Relaxed structures from a DFT study of these cases:
- Al on Ga's site near the interface of amorphous SiO2 on amorphous InGaZnO4
- Al on Ga's site with added H near the interface of amorphous SiO2 on amorphous InGaZnO4

They can include metastable forms and reference structures, such as a clean host or a free molecule. Learned potentials proposed many of the starting structures, and made any amorphous part.

A periodic cell (AlGa19In20O150Si35Zn20, charge +1, net moment 1 μB), relaxed in r2SCAN:
245
Lattice="11 0 0 0 11 0 0 0 26.3236" pbc="T T T"
O 6.867 4.545 0.015
Si 9.324 10.1 0.098
O 7.628 9.977 0.169
O 4.707 10.283 0.161
O 6.705 1.895 0.414
O 9.759 0.56 0.5
O 1.556 7.46 0.547
Zn 8.827 2.157 0.619
O 4.63 3.757 0.594
Zn 0.451 5.78 0.599
Ga 6.277 0.154 0.74
O 2.128 2.501 0.755
O 2.038 10.405 0.835
In 5.417 5.805 0.954
O 9.552 6.016 1.042
O 10.012 9.034 1.146
O 6.675 7.469 1.171
In 8.665 7.589 1.94
Ga 0.917 8.759 1.891
Zn 3.011 3.884 1.972
In 1.853 1.008 2.215
O 9.073 3.227 2.208
O 1.068 4.743 2.227
O 6.065 10.816 2.515
O 4.316 5.427 2.703
Zn 4.593 9.416 2.668
Ga 10.698 3.63 2.912
O 2.679 8.48 2.852
O 10.931 7.517 3.111
O 6.03 2.88 3.205
O 0.71 10.283 3.167
O 3.485 10.952 3.328
O 0.493 2.063 3.439
O 3.174 2.563 3.448
Zn 7.874 2.476 3.472
Zn 3.658 7.02 3.74
O 8.169 8.568 3.723
Ga 5.567 4.546 3.814
Zn 0.797 5.945 3.885
Zn 7.382 10.305 3.91
In 5.017 1.236 3.991
O 7.03 5.667 3.956
O 5.127 8.258 4.229
Ga 2.229 9.858 4.173
O 8.553 0.839 4.27
O 10.352 4.565 4.544
In 10.635 0.618 4.716
In 9.961 8.202 4.842
O 2.4 6.178 4.944
Zn 6.814 7.441 4.879
Ga 2.541 2.24 5.151
O 6.116 10.931 5.301
O 1.771 0.585 5.429
In 8.401 4.982 5.414
O 4.771 4.64 5.473
O 7.269 3.198 5.655
O 2.685 9.022 5.726
O 10.715 9.823 5.808
O 4.259 1.94 5.927
Zn 4.975 9.333 5.948
O 8.59 7.008 5.956
O 0.172 7.008 6.168
O 10.067 1.895 6.345
O 1.859 3.573 6.285
Ga 3.142 5.007 6.274
In 7.878 1.271 6.381
Zn 10.853 3.683 6.367
Ga 1.883 7.544 6.515
Ga 5.616 3.523 6.745
O 6.182 7.954 6.906
O 8.258 10.437 7.237
O 9.396 4.787 7.35
In 2.005 10.5 7.264
O 2.977 6.389 7.46
Ga 4.515 0.99 7.622
Ga 9.975 6.651 7.572
O 4.256 10.175 7.596
O 6.126 1.851 7.7
O 6.54 4.913 7.746
Zn 10.079 9.829 7.664
Ga 7.502 8.87 7.788
O 3.976 3.908 7.885
O 1.562 8.629 8.194
O 2.775 1.268 8.268
Zn 10.334 1.669 8.343
Ga 2.356 3.051 8.403
Zn 5.677 6.636 8.353
O 9.166 8.153 8.419
O 0.34 0.037 8.47
O 8.455 2.203 8.556
Ga 7.951 4.031 8.616
O 0.522 3.274 8.698
O 0.305 6.168 8.855
In 2.284 6.951 9.404
O 4.368 7.649 9.463
O 6.859 9.303 9.48
Ga 6.798 1.489 9.562
Ga 10.759 4.642 9.714
In 4.77 9.63 9.745
O 5.051 0.725 9.807
Zn 4.796 4.092 9.751
O 6.576 3.344 10.017
O 8.905 4.88 10.003
Zn 0.936 9.618 9.961
O 3.072 3.062 10.221
O 6.44 6.337 10.442
O 3.588 5.56 10.54
In 8.48 9.149 10.743
O 2.827 10.086 10.716
O 10.226 10.242 10.7
In 3.07 1.113 10.821
O 7.723 0.87 11.073
O 1.399 7.985 11.096
Al 7.955 5.862 11.168
O 0.628 4.962 11.311
Ga 4.841 6.781 11.261
O 9.913 2.614 11.35
Ga 10.454 0.853 11.605
Zn 2.498 4.303 11.561
O 9.009 7.207 11.614
In 7.895 2.88 11.804
O 1.214 1.378 11.864
O 4.753 8.525 12.015
In 0.205 6.842 12.363
O 5.735 2.633 12.492
O 7.574 4.819 12.534
O 7.525 9.344 12.62
Zn 10.923 3.744 12.68
In 2.701 8.953 12.699
O 3.608 1.08 12.934
Zn 7.874 0.248 13.07
O 4.563 5.824 13.066
O 9.898 0.031 13.24
O 2.423 4.283 13.446
O 2.182 6.968 13.449
Si 5.08 1.457 13.465
Zn 8.506 7.884 13.541
Ga 5.768 9.171 13.497
O 5.947 0.109 13.577
O 10.297 5.425 13.616
O 10.402 8.384 13.595
O 8.231 2.088 13.841
In 5.959 4.395 13.826
O 1.318 10.208 13.81
In 1.714 1.416 13.931
Si 3.102 5.693 13.902
Si 10.735 9.888 14.067
O 10.896 2.542 14.169
O 6.681 7.821 14.477
O 4.064 9.249 14.479
O 5.149 2.569 14.667
Si 9.425 2.473 14.887
Si 9.778 5.385 15.147
O 8.685 6.606 15.342
O 9.067 3.967 15.428
O 6.366 5.317 15.531
O 3.462 5.686 15.483
O 10.214 10.004 15.599
Si 7.05 6.738 15.654
O 2.385 1.833 15.761
O 0.026 5.593 16.13
Si 4.056 9.643 16.078
O 9.57 1.491 16.153
O 5.312 10.644 16.254
O 2.722 10.385 16.604
O 7.816 10.658 16.61
Si 9.402 10.956 16.628
O 4.4 3.7 16.982
Si 3.61 5.101 16.992
O 4.325 8.379 17.025
Si 2.508 0.944 17.084
O 6.742 7.326 17.12
Si 6.435 0.168 17.283
O 6.279 1.781 17.384
O 2.112 4.914 17.602
Si 0.579 5.434 17.63
Si 4.935 2.523 17.94
Si 5.312 7.442 17.895
O 1.202 1.065 18.021
O 3.763 1.407 18.016
O 4.493 6.055 17.973
O 9.974 10.713 18.109
O 0.524 6.92 18.278
O 10.624 4.444 18.487
O 6.289 10.557 18.773
Si 10.953 0.691 18.955
O 10.062 1.996 19.308
O 5.71 8.058 19.345
O 5.304 3.121 19.399
O 2.535 8 19.638
Si 1.062 7.322 19.734
Si 10.354 3.504 19.779
Si 5.763 9.583 19.941
O 0.457 10.98 20.305
O 3.112 4.106 20.439
O 4.227 9.888 20.365
O 0.073 8.377 20.459
O 1.185 5.984 20.625
O 0.671 3.438 20.708
Si 4.685 3.872 20.674
O 9.122 4.064 20.697
O 5.32 5.348 20.903
Si 3.251 8.726 20.907
Si 1.734 4.558 21.125
Si 0.564 9.701 21.272
O 6.62 9.764 21.291
O 4.009 7.586 21.781
O 2.088 9.443 21.77
O 4.919 3 22.014
Si 5.019 6.372 22.118
Si 8.802 3.949 22.28
O 7.503 3.031 22.538
O 6.456 6.98 22.494
O 10.697 9.939 22.59
O 1.911 4.687 22.721
Si 6.652 10.361 22.817
O 5.992 0.836 22.895
O 8.886 8.057 22.867
Si 6.064 2.435 23.001
O 10.13 3.406 23.026
O 8.532 5.41 22.994
O 8.226 10.605 23.144
Si 7.861 6.878 23.24
O 4.38 5.509 23.363
Si 9.386 9.522 23.392
Si 2.92 5.023 23.922
O 5.979 9.381 23.894
O 5.745 2.901 24.528
Si 10.547 3.425 24.595
O 0.711 2.331 24.846
O 2.955 3.661 24.816
O 2.373 6.313 24.756
O 7.61 6.917 24.857
O 9.732 9.505 24.967
O 2.826 9.061 25.112
O 2.965 0.895 25.175
O 10.89 4.915 25.195
O 9.111 3.165 25.348
Si 2.219 2.345 25.457
In 8.704 5.262 25.679
Si 2.756 7.547 25.735
In 6.199 8.433 25.659
Si 3.122 10.447 25.941
Si 5.927 3.213 26.102
O 4.314 7.27 26.218

A periodic cell (AlGa19In20O150Si35Zn20, charge +1, net moment 1 μB), relaxed in r2SCAN:
245
Lattice="11 0 0 0 11 0 0 0 26.3236" pbc="T T T"
Si 9.333 10.094 0.097
O 4.76 10.301 0.065
O 7.641 9.984 0.19
O 9.794 0.564 0.422
O 6.741 1.905 0.426
Zn 0.467 5.815 0.544
O 1.574 7.493 0.506
Zn 8.859 2.153 0.555
O 4.661 3.755 0.581
Ga 6.289 0.165 0.727
O 2.169 2.509 0.721
O 2.107 10.425 0.807
In 5.424 5.811 0.923
O 9.562 6.045 0.978
O 6.654 7.489 1.146
O 10.025 9.059 1.168
Zn 3.02 3.891 1.95
In 8.646 7.599 1.875
Ga 0.945 8.755 1.873
O 9.076 3.263 2.127
In 1.902 1.014 2.187
O 1.094 4.757 2.154
O 6.056 10.815 2.498
O 4.307 5.433 2.671
Zn 4.621 9.404 2.693
Ga 10.726 3.632 2.801
O 2.734 8.484 2.833
O 10.987 7.505 3.065
O 0.743 10.269 3.135
O 6.035 2.874 3.21
O 0.461 2.04 3.314
O 3.514 10.959 3.33
Zn 7.883 2.47 3.364
O 3.16 2.57 3.441
Zn 3.692 7.023 3.746
O 8.177 8.582 3.651
Ga 5.545 4.544 3.787
Zn 0.851 5.94 3.838
O 7.003 5.675 3.853
Zn 7.413 10.314 3.853
In 5.036 1.234 4.005
O 8.556 0.869 4.21
Ga 2.252 9.865 4.151
O 5.152 8.265 4.273
O 10.402 4.549 4.441
In 10.641 0.644 4.651
In 9.979 8.215 4.755
O 2.427 6.175 4.929
Zn 6.847 7.447 4.865
Ga 2.571 2.235 5.166
In 8.45 4.977 5.212
O 6.191 10.94 5.291
O 1.745 0.596 5.392
O 4.764 4.636 5.456
O 7.314 3.239 5.669
O 2.661 9.05 5.716
O 8.602 6.971 5.801
O 10.562 9.876 5.754
O 4.272 1.928 5.918
Zn 5.045 9.353 5.984
O 0.199 7.045 6.087
In 7.873 1.256 6.331
O 10.075 1.887 6.313
O 1.856 3.581 6.268
Zn 10.879 3.652 6.251
Ga 3.14 5.014 6.284
Ga 1.899 7.563 6.5
Ga 5.63 3.564 6.735
O 6.221 7.981 6.96
O 9.484 4.824 7.18
In 1.98 10.52 7.252
O 2.985 6.413 7.452
Ga 10.004 6.688 7.47
O 8.158 10.558 7.489
Zn 10.024 9.866 7.624
O 4.259 10.193 7.582
Ga 4.491 1.022 7.684
O 6.109 1.916 7.659
O 6.558 4.951 7.708
O 3.947 3.93 7.893
Ga 7.505 8.887 7.914
O 2.715 1.298 8.173
O 1.554 8.651 8.177
Zn 10.325 1.675 8.342
Ga 8.108 4.1 8.287
O 9.202 8.162 8.253
Ga 2.317 3.053 8.431
Zn 5.661 6.665 8.386
O 0.298 0.023 8.467
O 8.454 2.292 8.473
O 0.487 3.287 8.758
O 0.293 6.194 8.803
Ga 6.795 1.627 9.446
In 2.249 7.002 9.394
O 4.334 7.654 9.506
O 6.833 9.09 9.634
O 5.006 0.786 9.701
Ga 10.701 4.716 9.678
In 4.761 9.652 9.724
Zn 4.684 4.162 9.77
O 8.831 4.882 9.862
Zn 0.912 9.674 9.992
O 6.526 3.435 10.059
O 3.05 3.05 10.239
O 6.199 6.075 10.463
O 3.376 5.59 10.602
O 2.845 10.147 10.732
O 7.606 0.672 10.791
Al 7.348 4.851 10.862
In 8.353 9.667 10.941
O 10.315 10.369 10.875
In 3.167 1.151 11.006
O 1.4 8.023 11.114
Ga 4.712 6.738 11.322
O 0.439 4.949 11.354
O 9.686 2.445 11.518
Zn 2.271 4.254 11.534
O 9.177 7.565 11.633
Ga 10.606 0.878 11.9
O 1.28 1.626 12.002
In 7.722 2.262 12.144
O 4.739 8.488 12.053
O 5.643 2.34 12.382
In 0.225 6.869 12.402
O 7.525 4.393 12.529
Zn 10.413 3.844 12.638
In 2.702 8.966 12.714
O 7.577 9.442 12.895
O 3.545 0.966 13.117
O 4.546 5.67 13.071
O 2.189 6.852 13.418
O 9.875 0.003 13.451
O 2.422 4.154 13.467
Zn 8.448 7.768 13.498
Ga 5.742 9.12 13.541
Si 5.039 1.414 13.6
O 10.135 5.511 13.649
O 5.926 0.055 13.745
O 10.336 8.326 13.71
O 1.316 10.09 13.755
In 5.872 4.137 13.902
Si 3.106 5.597 13.91
In 1.887 2.055 14.022
Zn 7.89 0.003 14.133
O 8.178 1.961 14.227
O 10.812 2.663 14.151
Si 10.789 9.829 14.156
O 6.621 7.621 14.339
O 4.072 9.148 14.53
O 5.004 2.464 14.804
Si 9.483 2.507 15.07
Si 9.735 5.435 15.221
O 6.369 5.196 15.525
O 3.433 5.603 15.493
O 8.624 6.612 15.464
O 9.093 3.995 15.584
Si 6.968 6.648 15.615
O 10.352 9.961 15.732
O 2.06 2.022 16.003
O 0.043 5.676 16.119
Si 4.034 9.648 16.091
O 9.803 1.508 16.295
O 5.389 10.513 16.3
O 7.906 10.768 16.402
O 2.738 10.52 16.46
Si 9.53 10.965 16.692
Si 3.579 5.077 17.029
O 6.575 7.377 16.993
Si 2.448 0.981 17.142
O 4.39 3.704 17.077
O 4.153 8.43 17.131
Si 6.51 0.147 17.245
O 6.297 1.741 17.387
O 2.077 4.912 17.626
Si 0.57 5.495 17.63
Si 5.219 7.472 17.88
O 3.772 1.381 18.01
Si 4.951 2.488 17.95
O 4.432 6.074 17.985
O 1.246 0.855 18.217
O 9.889 10.711 18.23
O 0.567 6.983 18.277
O 10.572 4.532 18.471
O 6.53 10.487 18.717
Si 10.904 0.68 19.072
O 10.072 2.052 19.278
O 5.748 8.047 19.308
O 5.357 3.046 19.422
O 2.608 8.093 19.59
Si 10.338 3.566 19.75
Si 1.161 7.371 19.716
Si 5.891 9.571 19.889
O 4.362 9.948 20.292
O 3.13 3.992 20.421
O 0.26 0.03 20.494
O 0.179 8.394 20.494
O 1.351 6.017 20.567
O 0.66 3.506 20.664
Si 4.71 3.828 20.666
O 9.112 4.106 20.685
Si 3.346 8.819 20.845
O 5.276 5.34 20.853
Si 1.784 4.559 21.084
O 6.738 9.744 21.244
Si 0.624 9.712 21.34
O 4.067 7.652 21.727
O 2.203 9.585 21.692
O 4.962 3 22.031
Si 5.027 6.393 22.056
Si 8.828 3.959 22.272
O 6.491 6.95 22.41
O 7.545 3.027 22.534
O 1.936 4.692 22.682
O 10.86 9.784 22.74
O 8.91 8.028 22.841
Si 6.772 10.354 22.765
O 6.089 0.819 22.852
Si 6.115 2.416 22.994
O 10.174 3.418 22.985
O 8.548 5.4 23.026
O 8.356 10.597 23.073
Si 7.86 6.875 23.218
O 4.386 5.556 23.319
Si 9.448 9.462 23.406
O 6.109 9.364 23.835
Si 2.936 5.051 23.884
O 5.785 2.859 24.525
Si 10.584 3.44 24.556
O 2.374 6.341 24.711
O 0.751 2.353 24.812
O 2.988 3.696 24.791
O 7.581 6.921 24.828
O 9.69 9.416 24.995
O 3 0.92 25.127
O 2.853 9.085 25.064
O 10.915 4.931 25.154
O 9.143 3.174 25.298
Si 2.258 2.369 25.423
In 8.717 5.268 25.62
In 6.198 8.457 25.631
Si 2.772 7.572 25.691
Si 3.161 10.471 25.891
Si 5.96 3.213 26.092
O 4.324 7.277 26.173
O 6.889 4.554 26.308

A periodic cell (AlGa19In20O150Si35Zn20, charge +2), relaxed in r2SCAN:
245
Lattice="11 0 0 0 11 0 0 0 26.3236" pbc="T T T"
O 6.873 4.533 -0.001
Si 9.308 10.087 0.113
O 4.713 10.264 0.141
O 7.616 9.96 0.179
O 6.711 1.884 0.422
O 9.739 0.548 0.536
O 1.546 7.455 0.526
Zn 8.821 2.155 0.627
O 4.638 3.743 0.589
Zn 0.439 5.775 0.583
Ga 6.271 0.145 0.731
O 2.149 2.49 0.745
O 2.048 10.389 0.827
In 5.4 5.792 0.917
O 9.528 6.008 1.004
O 6.611 7.484 1.176
O 9.996 9.025 1.165
In 8.608 7.572 1.882
Ga 0.926 8.738 1.868
Zn 3.015 3.864 1.964
In 1.878 0.993 2.2
O 9.056 3.224 2.218
O 1.066 4.726 2.204
O 6.064 10.794 2.509
O 4.315 5.411 2.689
Zn 4.617 9.38 2.651
O 2.734 8.454 2.829
Ga 10.703 3.615 2.889
O 10.988 7.487 3.084
O 6.019 2.854 3.194
O 0.731 10.241 3.161
O 3.506 10.929 3.327
O 0.468 2.025 3.375
O 3.157 2.539 3.451
Zn 7.864 2.485 3.495
Zn 3.685 6.994 3.738
O 8.171 8.55 3.68
Ga 5.563 4.526 3.793
O 7.027 5.643 3.941
Zn 0.833 5.915 3.866
Zn 7.409 10.287 3.861
In 5.028 1.21 3.993
Ga 2.257 9.82 4.142
O 8.557 0.828 4.264
O 5.152 8.239 4.264
O 10.378 4.532 4.534
In 10.651 0.602 4.673
In 9.979 8.178 4.773
O 2.425 6.153 4.945
Zn 6.845 7.417 4.88
Ga 2.56 2.21 5.168
O 6.179 10.896 5.29
O 1.751 0.565 5.421
In 8.419 4.951 5.388
O 4.779 4.592 5.461
O 7.304 3.165 5.614
O 2.662 9.009 5.715
O 10.567 9.838 5.78
O 4.265 1.882 5.923
O 8.602 6.975 5.875
Zn 5.028 9.313 5.963
O 0.186 7.019 6.124
O 10.098 1.862 6.345
O 1.877 3.551 6.299
Ga 3.168 4.982 6.285
In 7.898 1.233 6.364
Zn 10.874 3.668 6.351
Ga 1.902 7.511 6.489
Ga 5.649 3.516 6.741
O 6.23 7.948 6.936
O 9.438 4.786 7.327
In 2.024 10.486 7.251
O 2.999 6.382 7.452
Ga 9.998 6.648 7.523
O 8.181 10.534 7.513
O 6.151 1.836 7.641
Zn 10.042 9.83 7.639
O 4.277 10.147 7.569
Ga 4.525 0.971 7.655
O 6.584 4.917 7.699
O 4.008 3.893 7.892
Ga 7.516 8.856 7.882
O 2.764 1.248 8.242
O 1.579 8.638 8.197
Zn 10.35 1.664 8.345
O 9.21 8.145 8.323
Ga 2.381 3.033 8.414
Zn 5.707 6.615 8.392
O 0.322 0.01 8.475
O 8.503 2.237 8.516
Ga 7.968 4.048 8.616
O 0.541 3.258 8.731
O 0.344 6.173 8.802
Ga 6.837 1.451 9.446
In 2.296 6.947 9.394
O 4.366 7.619 9.482
O 6.841 9.108 9.593
O 5.061 0.697 9.716
Ga 10.753 4.678 9.658
Zn 4.824 4.083 9.798
In 4.761 9.599 9.753
O 6.616 3.292 9.948
Zn 0.93 9.61 9.942
O 8.912 4.93 9.982
O 3.112 3.04 10.221
O 6.356 6.171 10.456
O 3.516 5.55 10.56
O 2.826 10.101 10.715
O 10.317 10.302 10.792
O 7.717 0.697 10.922
In 3.121 1.114 10.899
In 8.404 9.489 10.878
O 1.37 8.001 11.072
Al 7.927 5.852 11.19
O 0.541 4.97 11.312
Ga 4.806 6.73 11.306
O 9.809 2.541 11.376
Zn 2.384 4.278 11.509
O 8.904 7.27 11.641
Ga 10.572 0.887 11.754
In 7.788 2.746 11.788
O 1.268 1.574 11.921
O 4.749 8.504 12.031
In 0.139 6.895 12.342
O 5.756 2.532 12.369
O 7.6 4.729 12.523
Zn 10.642 3.826 12.616
In 2.684 8.937 12.721
O 7.562 9.45 12.802
O 3.619 1.107 12.986
O 4.555 5.72 13.058
O 9.893 0.047 13.315
O 2.433 4.161 13.434
O 2.176 6.864 13.367
Zn 7.902 0.233 13.525
Si 5.106 1.522 13.5
Ga 5.726 9.188 13.531
O 5.937 0.128 13.634
O 10.247 5.486 13.631
Zn 8.487 7.864 13.554
O 10.375 8.399 13.634
O 1.332 10.184 13.723
In 5.971 4.269 13.848
In 1.895 1.986 13.94
O 8.207 2.1 13.941
Si 3.099 5.615 13.884
O 10.847 2.65 14.121
Si 10.794 9.893 14.1
O 6.622 7.744 14.38
O 4.052 9.232 14.496
O 5.084 2.563 14.721
Si 9.441 2.532 14.944
Si 9.748 5.441 15.174
O 8.638 6.646 15.36
O 9.051 4.016 15.473
O 6.351 5.29 15.519
O 3.41 5.632 15.467
Si 6.986 6.729 15.62
O 10.295 10.034 15.641
O 2.189 2.02 15.904
O 0.004 5.659 16.139
Si 4.026 9.692 16.081
O 9.666 1.535 16.18
O 5.346 10.604 16.259
O 2.708 10.513 16.5
O 7.856 10.738 16.503
Si 9.455 10.994 16.638
O 4.398 3.731 17.037
Si 3.572 5.101 17.001
O 6.629 7.399 17.034
Si 2.463 1.013 17.117
O 4.199 8.447 17.077
Si 6.472 0.177 17.255
O 6.288 1.782 17.378
O 2.074 4.917 17.604
Si 0.557 5.481 17.642
Si 4.95 2.529 17.944
Si 5.234 7.493 17.875
O 3.768 1.421 18.001
O 4.433 6.099 17.95
O 1.214 1.021 18.132
O 9.936 10.747 18.146
O 0.546 6.967 18.286
O 10.576 4.508 18.49
O 6.39 10.54 18.738
Si 10.91 0.716 19.016
O 10.033 2.046 19.3
O 5.706 8.07 19.317
O 5.335 3.096 19.414
O 2.571 8.057 19.629
Si 1.111 7.356 19.738
Si 10.323 3.555 19.776
Si 5.814 9.594 19.912
O 4.286 9.937 20.339
O 0.346 0.02 20.393
O 3.108 4.04 20.414
O 0.122 8.392 20.488
O 1.266 6.004 20.601
O 0.647 3.476 20.689
Si 4.685 3.858 20.668
O 9.107 4.113 20.716
O 5.27 5.358 20.878
Si 3.294 8.789 20.89
Si 1.751 4.555 21.099
Si 0.585 9.72 21.308
O 6.674 9.754 21.264
O 2.138 9.531 21.741
O 4.037 7.639 21.773
O 4.926 3.012 22.025
Si 5.011 6.391 22.094
Si 8.804 3.956 22.297
O 7.509 3.036 22.548
O 6.472 6.954 22.46
O 1.922 4.67 22.697
O 10.761 9.881 22.666
Si 6.691 10.357 22.787
O 6.022 0.829 22.86
O 8.894 8.042 22.886
Si 6.072 2.425 22.993
O 10.134 3.394 23.026
O 8.536 5.398 23.07
O 8.265 10.599 23.126
Si 7.85 6.879 23.251
O 4.373 5.538 23.351
Si 9.406 9.503 23.409
Si 2.921 5.023 23.9
O 6.01 9.378 23.862
O 5.748 2.867 24.528
Si 10.56 3.401 24.59
O 2.346 6.305 24.733
O 0.728 2.316 24.841
O 2.964 3.665 24.806
O 7.573 6.927 24.865
O 9.72 9.493 24.991
O 2.82 9.056 25.091
O 2.98 0.888 25.166
O 10.889 4.897 25.188
Si 2.239 2.341 25.444
O 9.129 3.136 25.356
In 8.698 5.248 25.621
In 6.16 8.438 25.636
Si 2.741 7.538 25.705
Si 3.124 10.436 25.922
Si 5.934 3.198 26.094
O 4.297 7.254 26.186

A periodic cell (AlGa19In20O150Si35Zn20, charge +2), relaxed in r2SCAN:
245
Lattice="11 0 0 0 11 0 0 0 26.3236" pbc="T T T"
Si 9.33 10.1 0.105
O 4.744 10.287 0.114
O 7.639 9.981 0.191
O 6.74 1.905 0.423
O 9.782 0.565 0.478
Zn 0.467 5.813 0.541
O 1.576 7.486 0.508
Zn 8.851 2.16 0.568
O 4.666 3.754 0.585
Ga 6.291 0.166 0.725
O 2.176 2.503 0.73
O 2.082 10.407 0.813
In 5.426 5.809 0.911
O 9.559 6.039 0.982
O 6.635 7.502 1.163
O 10.023 9.056 1.17
Zn 3.037 3.883 1.944
In 8.631 7.599 1.861
Ga 0.954 8.765 1.853
In 1.91 1.011 2.188
O 9.084 3.254 2.151
O 1.104 4.752 2.154
O 6.076 10.827 2.504
O 4.318 5.433 2.672
Zn 4.64 9.406 2.655
Ga 10.74 3.629 2.805
O 2.759 8.482 2.823
O 0.015 7.512 3.063
O 0.756 10.265 3.149
O 6.05 2.878 3.217
O 0.481 2.042 3.329
O 3.527 10.957 3.324
Zn 7.894 2.467 3.391
O 3.182 2.571 3.453
Zn 3.712 7.022 3.732
O 8.187 8.582 3.657
Ga 5.553 4.548 3.785
Zn 0.874 5.94 3.814
O 7.01 5.681 3.872
Zn 7.426 10.317 3.85
In 5.043 1.237 4.001
Ga 2.277 9.848 4.135
O 8.577 0.863 4.236
O 5.171 8.27 4.263
O 10.418 4.55 4.447
In 10.67 0.635 4.651
In 10 8.217 4.742
O 2.438 6.188 4.932
Zn 6.86 7.451 4.871
Ga 2.592 2.243 5.177
In 8.462 4.969 5.213
O 6.204 10.943 5.289
O 1.769 0.602 5.412
O 4.774 4.633 5.458
O 7.333 3.223 5.67
O 2.68 9.052 5.713
O 8.618 6.971 5.798
O 10.58 9.874 5.76
O 4.295 1.934 5.94
Zn 5.053 9.362 5.97
O 0.205 7.055 6.091
Zn 10.902 3.663 6.242
In 7.884 1.244 6.339
O 10.117 1.878 6.328
O 1.877 3.588 6.278
Ga 3.157 5.016 6.287
Ga 1.92 7.549 6.462
Ga 5.635 3.541 6.728
O 6.232 7.971 6.932
O 9.488 4.812 7.178
In 2.023 10.522 7.248
O 3.022 6.437 7.442
Ga 10.005 6.682 7.466
O 8.164 10.547 7.496
Zn 10.029 9.858 7.612
O 4.277 10.19 7.58
Ga 4.518 1.015 7.709
O 6.137 1.903 7.674
O 6.557 4.931 7.705
O 3.969 3.946 7.912
Ga 7.507 8.871 7.915
O 2.738 1.295 8.217
O 1.553 8.676 8.182
Zn 10.359 1.694 8.336
Ga 8.104 4.078 8.291
Zn 5.594 6.644 8.319
O 9.213 8.163 8.25
O 0.301 0.023 8.485
O 8.492 2.268 8.461
Ga 2.36 3.065 8.466
O 0.524 3.283 8.782
O 0.305 6.186 8.779
Ga 6.847 1.576 9.45
In 2.234 7.008 9.38
O 4.335 7.645 9.495
O 6.839 9.061 9.63
O 5.048 0.76 9.714
Ga 10.704 4.72 9.669
In 4.777 9.633 9.748
Zn 4.755 4.193 9.787
O 8.838 4.887 9.839
Zn 0.933 9.675 9.958
O 6.618 3.379 10.073
O 3.116 3.07 10.266
O 6.067 5.916 10.435
O 3.292 5.626 10.606
O 2.845 10.146 10.716
O 7.673 0.613 10.802
Al 7.378 4.862 10.862
In 8.414 9.519 10.939
O 10.355 10.362 10.851
In 3.178 1.15 10.989
O 1.351 8.059 11.087
Ga 4.659 6.724 11.322
O 0.407 4.965 11.351
O 9.71 2.448 11.513
Zn 2.242 4.267 11.526
O 9.065 7.529 11.618
Ga 10.62 0.87 11.902
O 1.286 1.637 11.979
In 7.74 2.264 12.121
O 4.713 8.477 12.05
In 0.073 6.942 12.334
O 5.666 2.308 12.367
O 7.53 4.393 12.53
Zn 10.43 3.856 12.65
In 2.661 8.941 12.73
O 7.531 9.462 12.891
O 3.55 0.963 13.102
O 4.509 5.668 13.059
O 2.144 6.853 13.371
Zn 8.441 7.782 13.44
O 9.847 10.957 13.402
O 2.386 4.152 13.459
Si 5.04 1.405 13.587
O 10.137 5.509 13.644
Ga 5.705 9.103 13.552
O 1.302 10.137 13.733
O 5.912 0.043 13.785
O 10.351 8.317 13.818
In 5.872 4.179 13.878
Si 3.056 5.606 13.897
In 1.883 2.049 14.004
Zn 7.884 0.001 14.131
O 10.787 2.634 14.135
O 8.17 1.95 14.21
Si 10.79 9.829 14.178
O 6.635 7.626 14.322
O 4.049 9.139 14.538
O 5.002 2.497 14.757
Si 9.457 2.519 15.07
Si 9.733 5.449 15.215
O 6.348 5.221 15.514
O 3.399 5.615 15.476
O 8.621 6.619 15.468
O 9.067 4.011 15.551
Si 6.974 6.664 15.616
O 10.367 10.048 15.742
O 2.07 2.028 15.981
O 0.036 5.664 16.122
Si 4.011 9.644 16.103
O 9.76 1.553 16.32
O 5.37 10.504 16.305
O 7.891 10.779 16.398
O 2.717 10.524 16.46
Si 9.508 0.004 16.712
O 4.378 3.704 17.043
Si 3.565 5.08 17.012
O 6.558 7.404 16.977
Si 2.427 0.987 17.14
O 4.126 8.427 17.14
Si 6.491 0.147 17.247
O 6.266 1.742 17.368
O 2.071 4.909 17.623
Si 0.564 5.494 17.635
Si 4.93 2.499 17.942
Si 5.206 7.474 17.878
O 3.745 1.396 18.008
O 4.434 6.067 17.964
O 1.204 0.885 18.186
O 9.856 10.736 18.247
O 0.566 6.981 18.279
O 10.566 4.531 18.477
O 6.516 10.494 18.72
Si 10.886 0.699 19.081
O 10.05 2.064 19.304
O 5.742 8.048 19.303
O 5.341 3.066 19.406
O 2.606 8.078 19.603
Si 1.151 7.371 19.723
Si 10.332 3.578 19.765
Si 5.882 9.571 19.892
O 4.352 9.943 20.293
O 3.127 4.021 20.419
O 0.285 0.042 20.486
O 0.171 8.407 20.486
O 1.321 6.021 20.584
O 0.66 3.504 20.67
Si 4.705 3.843 20.661
O 9.115 4.134 20.704
O 5.286 5.348 20.857
Si 3.342 8.812 20.853
Si 1.776 4.566 21.089
O 6.728 9.741 21.249
Si 0.624 9.72 21.336
O 4.072 7.653 21.739
O 2.198 9.577 21.701
O 4.959 3.005 22.02
Si 5.031 6.394 22.065
Si 8.828 3.967 22.287
O 6.494 6.95 22.43
O 7.54 3.039 22.54
O 1.934 4.683 22.689
O 10.849 9.805 22.73
O 6.082 0.826 22.844
Si 6.759 10.359 22.766
O 8.915 8.033 22.863
Si 6.109 2.423 22.986
O 10.171 3.414 22.996
O 8.552 5.401 23.066
O 8.341 10.6 23.082
Si 7.863 6.882 23.236
O 4.387 5.552 23.325
Si 9.447 9.478 23.408
O 6.087 9.381 23.845
Si 2.939 5.041 23.886
O 5.777 2.861 24.521
Si 10.588 3.428 24.563
O 2.372 6.327 24.719
O 0.753 2.341 24.825
O 2.991 3.686 24.797
O 7.583 6.935 24.849
O 9.707 9.453 24.997
O 3.002 0.907 25.147
O 2.853 9.077 25.07
O 10.915 4.921 25.163
O 9.149 3.164 25.312
Si 2.263 2.361 25.429
In 8.721 5.266 25.608
In 6.19 8.457 25.628
Si 2.772 7.561 25.689
Si 3.152 10.457 25.903
Si 5.96 3.213 26.085
O 4.325 7.272 26.17
O 6.893 4.552 26.306
